Relaxed structures: I4/mcm CuAl2(101) on P-4m2 AlInP2(100) [zincblende (110)]

4 cells of CuAl2(101) on 4 of AlInP2(100), with [11-1] along [021]; the film is strained by +3.5% and −4.3% in the plane and +1.1% along its normal. The learned potential PET-MAD placed the film on the substrate, for up to three pairs of terminations. DFT then relaxed up to 6 Å on each side of the interface, with the rest of the substrate held and the rest of the film rigid, and the same atoms of each slab alone.

The interface (76 Al, 28 Cu, 20 In and 40 P atoms), relaxed in r2SCAN+rVV10:
164
Lattice="7.9992 5.688 0 -7.9992 5.688 0 0 0 44.8" pbc="T T F"
P -2.005 3.938 6.505
P 1.995 3.938 6.505
P -2.005 9.625 6.505
P 1.995 9.625 6.505
In -4.005 5.266 7.087
In -0.006 5.266 7.087
In 3.994 5.266 7.087
In -0.006 10.954 7.087
P 0 1.528 8.643
Al -1.999 2.82 8.593
Al 2.001 2.82 8.593
P -4 7.216 8.643
P 0 7.216 8.643
P 3.999 7.216 8.643
Al -1.999 8.508 8.593
Al 2.001 8.508 8.593
P -1.998 4.105 10.636
P 2.001 4.105 10.636
P -1.998 9.793 10.636
P 2.001 9.793 10.636
In -3.997 5.67 10.683
In 0.002 5.67 10.683
In 4.002 5.67 10.683
In 0.002 11.358 10.683
P 0 1.55 12.651
Al -2 2.844 12.651
Al 2 2.844 12.651
P -4 7.238 12.651
P 0 7.238 12.651
P 4 7.238 12.651
Al -2 8.532 12.651
Al 2 8.532 12.651
In 0 0 14.651
P -2 4.138 14.651
P 2 4.138 14.651
In -4 5.688 14.651
In 0 5.688 14.651
In 4 5.688 14.651
P -2 9.826 14.651
P 2 9.826 14.651
P 0 1.55 16.651
Al -2 2.844 16.651
Al 2 2.844 16.651
P -4 7.238 16.651
P 0 7.238 16.651
P 4 7.238 16.651
Al -2 8.532 16.651
Al 2 8.532 16.651
In 0 0 18.65
P -2 4.138 18.65
P 2 4.138 18.65
In -4 5.688 18.65
In 0 5.688 18.65
In 4 5.688 18.65
P -2 9.826 18.65
P 2 9.826 18.65
Al -2.009 2.82 20.626
Al 1.993 2.84 20.634
P -4.005 7.261 20.647
Al 2.043 8.52 20.626
P 0.001 1.534 20.661
P 0.025 7.25 20.652
P 4.013 7.189 20.702
Al -1.995 8.53 20.655
P -2.046 4.239 22.525
P 2.059 4.108 22.641
In 0.047 5.621 22.585
P 2.048 9.848 22.587
In -0.024 11.294 22.631
In -4.012 5.79 22.692
P -2.014 9.772 22.678
In 4.035 5.695 22.785
P -0.134 1.618 24.462
Al 1.902 2.805 24.619
Al -2.022 3.117 24.565
P 0.068 7.211 24.585
Al 2.079 8.566 24.564
P 4.09 7.238 24.831
Al -1.841 8.683 24.796
P -3.84 7.188 24.887
Al 3.676 3.58 26.48
Al -1.198 1.471 26.576
Al -5.863 4.573 26.589
Cu 4.61 5.828 26.628
Al -0.067 5.909 26.561
Cu -5.408 7.019 26.727
Cu 0.459 8.46 26.663
Cu -1.484 4.016 26.77
Al -3.017 5.971 26.953
Al -1.174 10.248 27.027
Al 1.005 3.347 27.229
Al 2.919 7.617 27.244
Al -3.419 3.618 28.333
Al -1.549 7.795 28.335
Al 0.628 0.653 28.368
Al 2.568 5.166 28.393
Cu 4.939 4.197 28.6
Cu -4.978 5.585 28.646
Cu 0.899 7.009 28.616
Cu -0.973 2.695 28.707
Al -4.66 8.022 28.945
Al 5.277 6.594 29.03
Al -0.723 5.107 29.115
Al 1.323 9.401 29.079
Al -1.008 10.273 30.137
Al 1.059 3.165 30.211
Al -2.994 6.046 30.193
Al 2.961 7.468 30.226
Cu -0.633 1.303 30.568
Cu -4.61 4.193 30.576
Cu 1.334 5.619 30.581
Cu -2.669 8.466 30.567
Al -2.223 3.278 30.911
Al 3.747 4.716 30.85
Al -6.203 6.138 30.893
Al -0.248 7.59 30.874
Al -0.615 5.072 32.139
Al 5.385 6.494 32.139
Al -4.614 7.916 32.139
Al 1.385 9.338 32.139
Cu 1.79 4.189 32.45
Cu 7.789 5.61 32.45
Cu -2.21 7.032 32.45
Cu 3.79 8.454 32.45
Al 0.117 2.359 32.818
Al -3.883 5.203 32.818
Al 2.117 6.625 32.818
Al -1.883 9.469 32.818
Al -2.184 3.203 33.97
Al 3.815 4.625 33.97
Al -6.184 6.047 33.97
Al -0.184 7.469 33.97
Cu 2.182 2.777 34.331
Cu -1.818 5.621 34.331
Cu 4.181 7.043 34.331
Cu 0.182 9.887 34.331
Al 0.578 4.75 34.665
Al 6.578 6.173 34.665
Al -3.421 7.595 34.665
Al 2.578 9.017 34.665
Al 0.236 2.243 35.871
Al -3.764 5.087 35.871
Al 2.236 6.509 35.871
Al -1.764 9.353 35.871
Cu -1.383 4.162 36.204
Cu 4.617 5.584 36.204
Cu -5.383 7.006 36.204
Cu 0.617 8.428 36.204
Al -2.989 2.285 36.592
Al 3.01 3.707 36.592
Al -6.989 5.129 36.592
Al -0.989 6.551 36.592
Al 0.652 4.536 37.745
Al 6.651 5.957 37.745
Al -3.348 7.38 37.745
Al 2.652 8.802 37.745
Cu -0.971 2.696 38.154
Cu 5.028 4.118 38.154
Cu -4.971 5.54 38.154
Cu 1.028 6.962 38.154
Al 1.192 1.556 38.361
Al -2.808 4.4 38.361
Al 3.191 5.822 38.361
Al -0.808 8.665 38.361

The strained slab of I4/mcm CuAl2(101) alone (56 Al and 28 Cu atoms), relaxed in r2SCAN+rVV10:
84
Lattice="7.9992 5.688 0 -7.9992 5.688 0 0 0 25.6" pbc="T T F"
Al -2.081 1.894 6.879
Al 3.916 3.317 6.879
Al -6.084 4.739 6.878
Al -0.085 6.161 6.878
Cu -1.428 4.219 7.165
Cu 4.571 5.642 7.165
Cu -5.428 7.064 7.165
Cu 0.571 8.486 7.164
Al 0.95 3.316 7.48
Al -3.05 6.16 7.48
Al 2.95 7.582 7.48
Al -1.05 10.426 7.48
Al 0.604 0.82 8.684
Al -3.395 3.663 8.684
Al 2.604 5.085 8.684
Al -1.396 7.93 8.684
Cu -0.992 2.734 9.048
Cu 5.008 4.156 9.048
Cu -4.991 5.578 9.047
Cu 1.008 7 9.047
Al -0.633 5.149 9.431
Al 5.367 6.571 9.431
Al -4.632 7.993 9.431
Al 1.367 9.415 9.431
Al 1.046 3.175 10.534
Al -2.954 6.019 10.534
Al 3.045 7.441 10.534
Al -0.954 10.285 10.534
Cu -0.578 1.324 10.943
Cu -4.578 4.168 10.942
Cu 1.421 5.59 10.942
Cu -2.578 8.434 10.943
Al -2.168 3.291 11.238
Al 3.831 4.713 11.238
Al -6.168 6.135 11.238
Al -0.169 7.557 11.238
Al -0.537 5.039 12.482
Al 5.463 6.461 12.482
Al -4.536 7.883 12.482
Al 1.463 9.305 12.482
Cu 1.868 4.155 12.792
Cu -2.132 6.999 12.792
Cu 3.868 8.421 12.792
Cu -0.132 11.265 12.792
Al 0.195 2.326 13.161
Al -3.805 5.17 13.161
Al 2.195 6.591 13.161
Al -1.805 9.435 13.161
Al -2.106 3.169 14.312
Al 3.893 4.591 14.312
Al -6.106 6.013 14.312
Al -0.106 7.435 14.312
Cu 2.26 2.743 14.673
Cu -1.74 5.587 14.673
Cu 4.259 7.009 14.673
Cu 0.26 9.853 14.673
Al 0.656 4.717 15.007
Al 6.656 6.139 15.007
Al -3.343 7.561 15.007
Al 2.656 8.983 15.007
Al 0.314 2.21 16.213
Al -3.686 5.054 16.213
Al 2.314 6.476 16.213
Al -1.686 9.32 16.213
Cu -1.305 4.129 16.547
Cu 4.695 5.551 16.547
Cu -5.305 6.973 16.547
Cu 0.695 8.395 16.547
Al -2.911 2.252 16.934
Al 3.088 3.674 16.934
Al -6.911 5.096 16.934
Al -0.912 6.518 16.934
Al 0.73 4.502 18.087
Al 6.729 5.924 18.087
Al -3.27 7.346 18.087
Al 2.73 8.768 18.087
Cu -0.893 2.663 18.496
Cu 5.106 4.085 18.496
Cu -4.893 5.507 18.496
Cu 1.106 6.929 18.496
Al 1.27 1.522 18.704
Al -2.73 4.366 18.704
Al 3.269 5.788 18.704
Al -0.73 8.632 18.704

The interface (76 Al, 28 Cu, 20 In and 40 P atoms), relaxed in r2SCAN+rVV10:
164
Lattice="7.9992 5.688 0 -7.9992 5.688 0 0 0 46.08" pbc="T T F"
P -0.003 1.447 7.01
P -4.002 7.135 7.01
P -0.003 7.135 7.01
P 3.997 7.135 7.01
Al -2.002 2.474 7.684
Al 1.998 2.474 7.684
Al -2.002 8.162 7.684
Al 1.998 8.162 7.684
In 0.002 0.021 9.135
In -3.998 5.709 9.135
In 0.002 5.709 9.135
In 4.001 5.709 9.135
P -2 4.163 9.302
P 2 4.163 9.302
P -2 9.851 9.302
P 2 9.851 9.302
P 0.001 1.526 11.222
P -3.999 7.214 11.222
P 0.001 7.214 11.222
P 4.001 7.214 11.222
Al -1.998 2.829 11.279
Al 2.001 2.829 11.279
Al -1.998 8.517 11.279
Al 2.001 8.517 11.279
In 0 0 13.251
P -2 4.138 13.251
P 2 4.138 13.251
In -4 5.688 13.251
In 0 5.688 13.251
In 4 5.688 13.251
P -2 9.826 13.251
P 2 9.826 13.251
P 0 1.55 15.25
Al -2 2.844 15.25
Al 2 2.844 15.25
P -4 7.238 15.25
P 0 7.238 15.25
P 4 7.238 15.25
Al -2 8.532 15.25
Al 2 8.532 15.25
In 0 0 17.25
P -2 4.138 17.25
P 2 4.138 17.25
In -4 5.688 17.25
In 0 5.688 17.25
In 4 5.688 17.25
P -2 9.826 17.25
P 2 9.826 17.25
P 0 1.55 19.25
Al -2 2.844 19.25
Al 2 2.844 19.25
P -4 7.238 19.25
P 0 7.238 19.25
P 4 7.238 19.25
Al -2 8.532 19.25
Al 2 8.532 19.25
P 1.975 4.155 21.219
In -0.047 5.688 21.249
In 3.998 5.667 21.236
P 1.995 9.872 21.19
P -2.022 4.121 21.267
In -3.98 5.714 21.29
In 7.972 5.699 21.267
P -2.004 9.823 21.26
Al 1.994 8.495 23.102
Al 1.982 2.805 23.164
P 3.973 7.219 23.221
P -0.053 7.274 23.234
P -0.039 1.555 23.271
Al -2.035 2.849 23.289
P -3.979 7.269 23.308
Al -2.029 8.623 23.312
P 2.015 9.889 24.962
P 1.936 4.037 25.149
In -0.031 5.694 25.201
P -2.07 4.067 25.339
In 3.725 5.841 25.317
In 0.071 0.161 25.392
P 5.91 4.266 25.393
In -4.007 5.808 25.403
Al 2.427 9.224 27.147
Al 1.469 2.834 27.185
Al 5.646 5.782 27.372
Al -0.346 7.235 27.409
Cu -2.247 8.865 27.437
Al -2.237 2.827 27.46
Cu -6.43 6.033 27.511
Cu -0.434 4.525 27.624
Cu 3.608 7.128 27.589
Al -3.954 6.962 27.886
Al 1.929 5.413 28.099
Al 0.041 9.831 28.215
Al -0.47 1.105 29.061
Al 3.688 3.661 29.065
Al -2.399 5.111 29.129
Cu -4.012 3.151 29.263
Al 1.653 7.823 29.28
Cu 2.007 1.737 29.415
Cu 5.998 4.621 29.467
Cu -0.05 5.992 29.533
Al -5.642 4.997 29.687
Al -1.694 7.852 29.74
Al 0.342 3.594 29.834
Al 4.282 6.425 29.914
Al -1.98 2.729 30.949
Al -3.959 6.96 30.91
Al 1.988 5.534 31.029
Al 0.055 9.844 30.989
Cu 2.405 3.113 31.326
Cu -3.65 4.531 31.288
Cu 6.384 6.005 31.339
Cu 0.353 7.401 31.396
Al 0.806 1.165 31.648
Al 4.808 4.009 31.659
Al -1.235 5.421 31.677
Al 2.811 8.291 31.679
Al 0.407 3.662 32.901
Al -5.592 5.084 32.901
Al 4.407 6.506 32.901
Al -1.592 7.928 32.901
Cu -1.188 1.702 33.212
Cu 2.812 4.546 33.212
Cu -3.188 5.968 33.212
Cu 0.812 8.812 33.212
Al -2.861 3.532 33.581
Al 1.139 6.376 33.581
Al -4.861 7.798 33.581
Al -0.861 10.642 33.581
Al 0.838 1.266 34.733
Al 4.837 4.11 34.733
Al -1.162 5.532 34.733
Al 2.837 8.376 34.733
Cu -0.796 3.114 35.093
Cu 3.204 5.958 35.093
Cu -2.796 7.38 35.093
Cu 1.204 10.224 35.093
Al 1.6 3.984 35.427
Al -4.399 5.406 35.427
Al 5.6 6.828 35.427
Al -0.4 8.25 35.427
Al -2.742 3.647 36.633
Al 1.258 6.491 36.633
Al -4.742 7.913 36.633
Al -0.742 10.757 36.633
Cu -0.361 4.572 36.967
Cu -6.36 5.994 36.967
Cu 3.639 7.416 36.967
Cu -2.361 8.838 36.967
Al 0.033 2.184 37.354
Al 4.032 5.028 37.354
Al -1.967 6.45 37.354
Al 2.032 9.294 37.354
Al 1.674 4.199 38.507
Al -4.325 5.621 38.507
Al 5.673 7.043 38.507
Al -0.326 8.465 38.507
Cu 2.05 1.772 38.916
Cu -3.949 3.194 38.916
Cu 6.05 4.617 38.916
Cu 0.051 6.038 38.916
Al -1.786 4.335 39.124
Al -7.785 5.757 39.124
Al 2.214 7.179 39.124
Al -3.786 8.601 39.124
